Relaxed structures from a DFT study of interstitial C near the interface of SiO2 on the polar faces of 4H-SiC

They can include metastable forms and reference structures, such as a clean host or a free molecule. Learned potentials proposed many of the starting structures, and made any amorphous part.

A periodic cell (C183H16O126Si240, charge +1, net moment 1 μB), relaxed in HSE06:
565
Lattice="10.6704 11.089 0 -11.524 11.089 0 -0.8096 0.6209 25.9901" pbc="T T T"
C 4.063 4.629 0.515
C 3.637 15.721 0.512
C 3.172 7.621 0.639
C 0.971 5.298 0.735
C -4.937 6.863 0.721
C 6.158 6.858 0.715
C -2.809 9.019 0.743
C 8.275 9.028 0.713
C 7.539 12.133 0.746
C -6.585 12.716 0.659
C 4.517 12.719 0.655
C 0.542 16.376 0.745
C 2.743 18.708 0.656
C 1.89 2.377 0.771
C -1.081 3.05 0.804
C -1.911 6.065 0.822
C 0.19 8.286 0.823
C -5.791 9.809 0.796
C 5.31 9.814 0.791
C -8.778 10.553 0.771
C 2.325 10.559 0.772
C -0.666 11.194 0.788
C 10.426 11.2 0.781
C -3.562 12.125 0.76
C 1.464 13.465 0.775
C -1.509 14.128 0.808
C -4.491 14.971 0.797
C 6.608 14.978 0.793
C -2.341 17.145 0.823
C -0.244 19.373 0.818
Si 2.754 5.849 1.18
Si -7.894 13.983 1.244
Si 3.205 13.982 1.241
Si 2.325 16.932 1.187
Si 4.879 8.083 1.342
Si -4.061 10.318 1.288
Si 7.036 10.325 1.284
Si -5.785 16.214 1.307
Si 5.312 16.216 1.307
Si 0.61 3.577 1.396
Si -2.358 4.318 1.404
Si -3.239 7.315 1.376
Si -6.22 8.082 1.353
Si 1.901 8.817 1.356
Si -1.105 9.494 1.406
Si -7.061 11.037 1.374
Si 4.04 11.042 1.372
Si -10.062 11.747 1.392
Si 1.039 11.746 1.397
Si -4.926 13.258 1.372
Si 6.174 13.264 1.365
Si 0.181 14.657 1.406
Si -2.787 15.399 1.411
Si -0.653 17.666 1.448
Si -3.669 18.406 1.359
Si 1.467 19.903 1.362
Si -1.542 20.586 1.389
Si -0.223 6.582 1.45
Si -1.888 12.444 1.521
Si 9.208 12.453 1.511
C 2.751 5.842 3.13
C 2.323 16.928 3.135
C -6.22 8.071 3.231
C 4.878 8.072 3.224
C 1.908 8.805 3.242
C -4.064 10.309 3.205
C 7.035 10.312 3.199
C 4.037 11.036 3.249
C 6.168 13.24 3.247
C -7.902 13.985 3.169
C 3.195 13.986 3.168
C -5.796 16.199 3.204
C 5.3 16.2 3.204
C -3.648 18.406 3.24
C 1.477 19.892 3.245
C 0.62 3.608 3.271
C -2.362 4.357 3.273
C -0.221 6.571 3.3
C -3.222 7.317 3.252
C -1.094 9.52 3.28
C -7.063 11.034 3.25
C -10.055 11.755 3.269
C 1.044 11.755 3.274
C 9.175 12.476 3.343
C -4.931 13.238 3.253
C 0.192 14.692 3.28
C -2.788 15.441 3.278
C -0.649 17.657 3.3
C -1.525 20.608 3.267
C -1.922 12.472 3.351
Si 2.342 4.125 3.824
Si 4.448 6.341 3.827
Si -4.507 8.571 3.847
Si 6.592 8.571 3.839
Si 4.882 14.476 3.848
Si 1.914 15.211 3.829
Si 4.019 17.429 3.831
Si 0.211 1.895 3.925
Si -0.652 4.843 3.897
Si -3.662 5.593 3.863
Si 1.498 7.072 3.856
Si -1.516 7.803 3.9
Si -7.492 9.306 3.873
Si 3.608 9.307 3.87
Si 0.621 10.025 3.892
Si -2.373 10.747 3.912
Si 8.725 10.749 3.904
Si -5.354 11.516 3.871
Si 5.744 11.518 3.867
Si -8.339 12.267 3.861
Si 2.76 12.268 3.863
Si -0.216 12.981 3.934
Si -3.227 13.719 3.902
Si 7.871 13.722 3.895
Si -6.215 14.476 3.851
Si -1.079 15.93 3.902
Si -4.087 16.682 3.861
Si 1.069 18.158 3.858
Si -1.943 18.891 3.894
Si 0.19 21.114 3.886
C 2.343 4.128 5.733
C 4.453 6.346 5.729
C 1.493 7.076 5.749
C -4.511 8.568 5.743
C 6.588 8.566 5.736
C -6.213 14.472 5.748
C 4.882 14.473 5.746
C 1.915 15.216 5.739
C 4.023 17.435 5.733
C 0.199 1.899 5.796
C -0.657 4.852 5.772
C -3.66 5.598 5.751
C -1.515 7.809 5.777
C -7.493 9.306 5.765
C 3.607 9.306 5.763
C 0.621 10.031 5.783
C -2.377 10.756 5.789
C 8.721 10.755 5.781
C -5.357 11.507 5.761
C 5.741 11.507 5.756
C -8.341 12.264 5.761
C 2.756 12.264 5.764
C -0.228 12.987 5.805
C -3.229 13.722 5.779
C 7.867 13.723 5.772
C -1.083 15.939 5.778
C -4.084 16.686 5.75
C 1.064 18.163 5.752
C -1.942 18.897 5.774
C 0.192 21.12 5.778
Si 0.639 3.632 6.375
Si -2.373 4.364 6.37
Si 2.763 5.847 6.379
Si -0.217 6.581 6.369
Si -3.236 7.33 6.364
Si -6.216 8.069 6.373
Si 4.883 8.069 6.37
Si 1.908 8.8 6.391
Si -1.088 9.534 6.403
Si -4.085 10.28 6.401
Si 7.012 10.278 6.393
Si -7.063 11.029 6.391
Si 4.036 11.028 6.391
Si -10.044 11.759 6.4
Si 1.055 11.759 6.408
Si -1.947 12.486 6.391
Si 9.149 12.486 6.381
Si -4.941 13.228 6.38
Si 6.155 13.229 6.374
Si -7.912 13.985 6.385
Si 3.184 13.984 6.388
Si 0.212 14.719 6.385
Si -2.798 15.452 6.377
Si -5.796 16.203 6.361
Si 5.298 16.203 6.361
Si 2.333 16.934 6.385
Si -0.645 17.669 6.373
Si -3.662 18.418 6.363
Si 1.478 19.888 6.39
Si -1.516 20.621 6.398
C -2.372 4.365 8.245
C -0.215 6.59 8.241
C -3.24 7.34 8.237
C -5.8 16.207 8.243
C 5.294 16.208 8.242
C -0.642 17.676 8.249
C -3.666 18.426 8.238
C 0.642 3.636 8.251
C 2.759 5.849 8.274
C -6.215 8.071 8.268
C 4.884 8.069 8.265
C -9.194 8.802 8.28
C 1.906 8.803 8.28
C -1.089 9.542 8.285
C -4.087 10.286 8.291
C 7.009 10.283 8.283
C -7.066 11.027 8.287
C 4.032 11.026 8.286
C -10.048 11.764 8.288
C 1.05 11.765 8.295
C -1.95 12.486 8.262
C 9.145 12.485 8.251
C -4.946 13.221 8.262
C 6.148 13.222 8.254
C -7.912 13.981 8.282
C 3.183 13.981 8.286
C 0.215 14.723 8.261
C -2.796 15.452 8.254
C 2.328 16.937 8.283
C -1.517 20.628 8.281
Si -1.063 3.113 8.833
Si -1.938 6.124 8.816
Si -4.535 14.953 8.835
Si 6.558 14.953 8.827
Si -2.364 17.21 8.825
Si 1.052 5.357 8.897
Si -4.938 6.838 8.886
Si -7.912 7.572 8.915
Si 3.187 7.572 8.913
Si 0.196 8.309 8.896
Si -2.804 9.053 8.903
Si -5.792 9.791 8.921
Si 5.304 9.788 8.919
Si -8.768 10.528 8.909
Si 2.329 10.529 8.914
Si -11.766 11.271 8.895
Si -0.666 11.273 8.908
Si -3.652 12.013 8.917
Si 7.438 12.011 8.902
Si -6.644 12.747 8.935
Si 4.451 12.747 8.936
Si -9.617 13.497 8.911
Si 1.48 13.496 8.925
Si -1.486 14.201 8.851
Si -7.492 15.705 8.911
Si 3.603 15.703 8.916
Si 0.622 16.441 8.912
Si -5.363 17.926 8.887
Si -0.232 19.395 8.899
Si -3.233 20.139 8.898
C -1.054 3.103 10.69
C -1.94 6.132 10.662
C -1.474 14.191 10.711
C -4.545 14.944 10.686
C 6.547 14.945 10.676
C -2.366 17.218 10.674
C 1.051 5.359 10.8
C -4.938 6.84 10.783
C -7.909 7.577 10.823
C 3.19 7.577 10.819
C 0.19 8.306 10.784
C -2.807 9.055 10.796
C -5.793 9.794 10.827
C 5.303 9.789 10.824
C -8.774 10.531 10.799
C 2.323 10.533 10.801
C -11.774 11.281 10.786
C -0.672 11.284 10.798
C -3.65 12.02 10.827
C 7.435 12.016 10.806
C -9.622 13.508 10.814
C 1.476 13.508 10.83
C -7.489 15.709 10.816
C 3.606 15.707 10.821
C 0.62 16.44 10.821
C -5.362 17.926 10.785
C -0.237 19.392 10.791
C -3.236 20.14 10.792
C -6.649 12.748 10.864
C 4.445 12.747 10.863
Si -2.374 4.366 11.072
Si -2.796 15.451 11.091
Si -1.532 1.432 11.415
Si 0.598 3.643 11.416
Si -5.332 5.102 11.381
Si 2.762 5.855 11.446
Si -0.262 6.572 11.38
Si -3.22 7.309 11.379
Si -9.205 8.808 11.413
Si 1.892 8.809 11.411
Si -1.088 9.553 11.389
Si -4.081 10.29 11.44
Si 7.012 10.286 11.43
Si -10.059 11.773 11.379
Si 1.041 11.774 11.405
Si -4.922 13.261 11.447
Si 6.168 13.262 11.437
Si -5.757 16.189 11.386
Si 2.333 16.941 11.449
Si -0.69 17.657 11.396
Si -3.647 18.395 11.386
Si -1.52 20.638 11.381
Si -6.201 8.071 11.462
Si 4.897 8.066 11.463
Si -7.08 11.009 11.472
Si 4.016 11.006 11.475
Si -1.94 12.523 11.453
Si -7.929 14.003 11.479
Si 3.167 13.999 11.496
Si 0.173 14.719 11.458
C -2.371 4.353 12.794
C -2.79 15.436 12.814
C -10.063 11.783 13.245
C -5.287 5.093 13.263
C -0.291 6.542 13.277
C -3.202 7.279 13.274
C -9.227 8.81 13.298
C 1.872 8.806 13.284
C -1.086 9.568 13.257
C -4.085 10.291 13.333
C 7.012 10.287 13.321
C 1.044 11.777 13.263
C -5.712 16.176 13.267
C -0.718 17.63 13.3
C -3.629 18.366 13.285
C -1.522 20.655 13.252
C -1.548 1.46 13.372
C 0.554 3.658 13.352
C 2.781 5.87 13.355
C -6.184 8.071 13.41
C 4.915 8.061 13.41
C -7.089 10.996 13.404
C 4.014 10.99 13.399
C -1.946 12.551 13.43
C -4.91 13.274 13.38
C 6.183 13.278 13.369
C -7.952 14.028 13.438
C 0.133 14.727 13.415
C 2.354 16.961 13.353
C 3.148 14.022 13.459
Si -2.757 2.895 13.844
Si -0.915 4.809 13.815
Si -3.466 5.448 13.777
Si -1.504 7.823 13.827
Si -10.501 10.053 13.848
Si -1.337 15.889 13.844
Si -3.892 16.531 13.79
Si -1.936 18.91 13.845
Si 0.174 1.92 13.861
Si -6.547 6.311 13.914
Si 4.555 6.303 13.929
Si 1.412 7.083 13.881
Si 0.612 10.056 13.878
Si -2.371 10.784 13.926
Si 8.716 10.784 13.914
Si -8.367 12.266 13.92
Si -3.173 13.978 13.871
Si -6.184 14.51 13.95
Si 0.988 18.167 13.891
Si 2.232 4.21 14.018
Si -4.433 8.535 13.96
Si 6.659 8.535 13.96
Si -7.547 9.232 14.029
Si 3.547 9.225 14.025
Si -5.36 11.531 13.968
Si 5.737 11.529 13.953
Si 2.728 12.247 13.958
Si -0.207 12.972 13.993
Si 4.911 14.515 13.95
Si 1.817 15.3 14.039
C -2.378 4.41 15.11
C -2.813 15.502 15.132
H 1.237 7.152 15.326
H 0.841 18.245 15.341
O 0.306 1.754 15.524
O -6.308 6.186 15.547
O -1.549 7.942 15.456
O 0.665 10.224 15.522
O -10.479 10.267 15.516
O -1.98 19.055 15.477
O 1.967 4.477 15.64
O 4.812 6.151 15.559
O -4.094 8.561 15.591
O 6.995 8.575 15.592
O 3.307 8.954 15.641
O -2.36 10.516 15.556
O 8.737 10.525 15.554
O 5.654 11.547 15.57
O -5.496 11.55 15.589
O 2.521 12.128 15.588
O -8.625 12.193 15.572
O -6.051 14.694 15.585
O 5.071 14.733 15.582
O -7.781 8.983 15.665
O -0.006 12.756 15.654
O 1.578 15.616 15.657
Si -10.112 11.758 16.011
Si -2.592 9.002 16.115
Si -3.038 20.104 16.132
H -2.39 4.448 16.196
Si 1.098 11.642 16.212
H -2.83 15.54 16.217
Si -6.357 15.977 16.523
Si 4.764 16.022 16.506
H -0.809 1.77 16.928
Si 2.375 5.147 17.069
O 2.417 6.758 17.052
Si -7.991 8.271 17.108
Si 3.039 8.257 17.092
Si 5.81 11.835 17.133
H -1.147 12.815 17.096
Si 1.979 16.262 17.092
O 2.002 17.891 17.121
Si -5.301 11.812 17.154
O 7.071 12.83 17.324
O -4.111 12.875 17.35
O -7.677 15.663 17.395
O 3.462 15.717 17.411
O -4.8 5.274 17.627
O -2.291 8.929 17.676
O 4.492 12.574 17.726
O -5.273 16.251 17.684
O -2.776 20.029 17.71
O -1.021 1.528 17.842
O -6.563 8.218 17.831
O 4.488 8.193 17.785
O -4.955 10.372 17.823
O 6.057 10.397 17.846
O 1.22 11.506 17.814
O -6.653 12.427 17.832
C -10.098 12.073 17.872
O -1.541 12.579 17.945
O 2.043 9.098 18.048
O -8.97 9.199 18.078
O 1.482 4.624 18.316
O 1.089 15.712 18.32
Si -2.928 13.229 18.395
Si 8.231 13.214 18.372
O -2.31 3.739 18.508
O -2.781 14.847 18.504
Si -5.434 9.05 18.62
Si 5.545 9.062 18.615
O -2.074 6.448 18.693
O -2.599 17.551 18.705
Si -2.645 7.953 18.907
Si 1.471 10.33 18.928
O -9.822 11.533 18.906
Si -3.19 19.044 18.927
O -4.263 8.004 18.971
O -4.796 19.116 18.978
Si 4.148 13.318 19.126
Si -5.181 5.039 19.225
Si -6.998 13.219 19.209
O -8.509 13.779 19.236
O 2.593 13.727 19.251
Si -5.641 15.991 19.279
Si -9.518 9.871 19.411
O 5.088 14.578 19.398
Si -2.35 5.048 19.472
O -5.978 14.415 19.485
Si -2.819 16.137 19.482
Si 1.896 3.774 19.642
Si 1.486 14.825 19.633
H -6.217 5.944 19.712
O 0.071 10.034 19.663
O -3.363 12.549 19.801
O 7.845 12.493 19.759
H -6.718 16.849 19.761
O -0.338 20.66 19.828
O -6.05 9.56 20.008
O 4.87 9.558 19.98
O -3.829 5.213 20.096
O 2.522 10.667 20.135
O -4.294 16.247 20.139
O 0.567 3.012 20.178
O -2.028 8.574 20.247
O 0.14 14.107 20.166
O 4.548 12.256 20.263
O -2.629 19.618 20.325
O -6.883 12.113 20.375
O -8.496 10.059 20.62
O -1.71 15.939 20.63
O -1.288 4.822 20.658
Si 4.066 10.772 20.654
Si -1 9.68 20.815
Si -6.944 10.58 20.842
O 2.445 4.698 20.872
O 2.032 15.784 20.85
Si -1.54 20.614 20.946
Si -0.478 3.577 21.3
O 9.29 10.932 21.293
O -1.857 10.959 21.309
Si 8.288 12.217 21.282
Si -2.817 12.26 21.29
Si -0.899 14.69 21.273
O -1.497 2.412 21.729
O -1.925 13.543 21.718
O 1.044 6.695 21.777
O 0.637 17.803 21.786
O -0.237 9.011 22.075
Si 1.666 5.257 22.189
O 4.53 10.692 22.203
O 6.951 12.001 22.183
Si 1.26 16.344 22.167
O -0.82 20.022 22.249
O -6.366 10.561 22.329
O -4.122 12.073 22.252
O 0.449 4.196 22.491
O 0.029 15.303 22.468
Si 0.191 7.636 22.779
Si -0.251 18.645 22.848
Si 5.639 11.529 23.054
O -1.13 6.793 23.229
Si -5.37 11.549 23.153
O -1.551 17.758 23.231
O 2.548 5.507 23.517
O 2.14 16.588 23.498
O -6.303 12.655 23.825
O 4.821 12.671 23.821
O -2.268 4.464 24.129
O 1.147 7.922 24.057
O -2.717 15.502 24.133
O 0.709 18.946 24.112
O -7.416 14.781 24.238
O 3.713 14.792 24.244
O -1.347 2.035 24.338
O -6.005 6.003 24.33
O -7.173 8.176 24.3
O 3.937 8.173 24.287
O -4.441 8.287 24.302
O -8.755 10.084 24.336
O 6.171 10.652 24.286
O -1.797 13.08 24.338
O -6.438 17.074 24.331
O -4.845 19.336 24.307
O 2.393 10.113 24.352
O -2.33 10.319 24.38
O -4.833 10.739 24.42
O -11.101 11.263 24.35
O 0.02 11.265 24.351
O -8.88 12.645 24.378
O 2.228 12.666 24.378
O -2.815 21.473 24.357
Si -1.516 5.882 24.499
Si -1.95 16.898 24.523
Si -7.835 16.259 24.624
Si 3.272 16.265 24.619
Si -5.78 7.524 24.848
Si 5.322 7.509 24.84
Si -8.667 8.543 24.804
Si 2.445 8.56 24.782
Si -7.438 13.286 24.765
Si 3.678 13.293 24.758
Si -3.741 9.663 24.892
Si 7.314 9.677 24.852
Si -9.601 11.31 24.922
Si 1.518 11.325 24.922
Si -1.447 11.605 24.918
Si 9.63 11.635 24.913
Si -2.303 3.125 25.074
Si -2.74 14.175 25.084
O -0.107 5.674 25.314
O -0.535 16.712 25.331
O -2.558 6.768 25.376
O -4.102 13.233 25.376
O 7.019 13.234 25.361
O -2.978 17.815 25.379
H 0.998 3.007 25.667
H -0.646 8.867 25.72
H -6.633 10.436 25.694
H 4.469 10.446 25.689
H 0.567 14.094 25.672
H -5.267 15.579 25.694
H 5.829 15.587 25.689
H -1.073 19.952 25.714
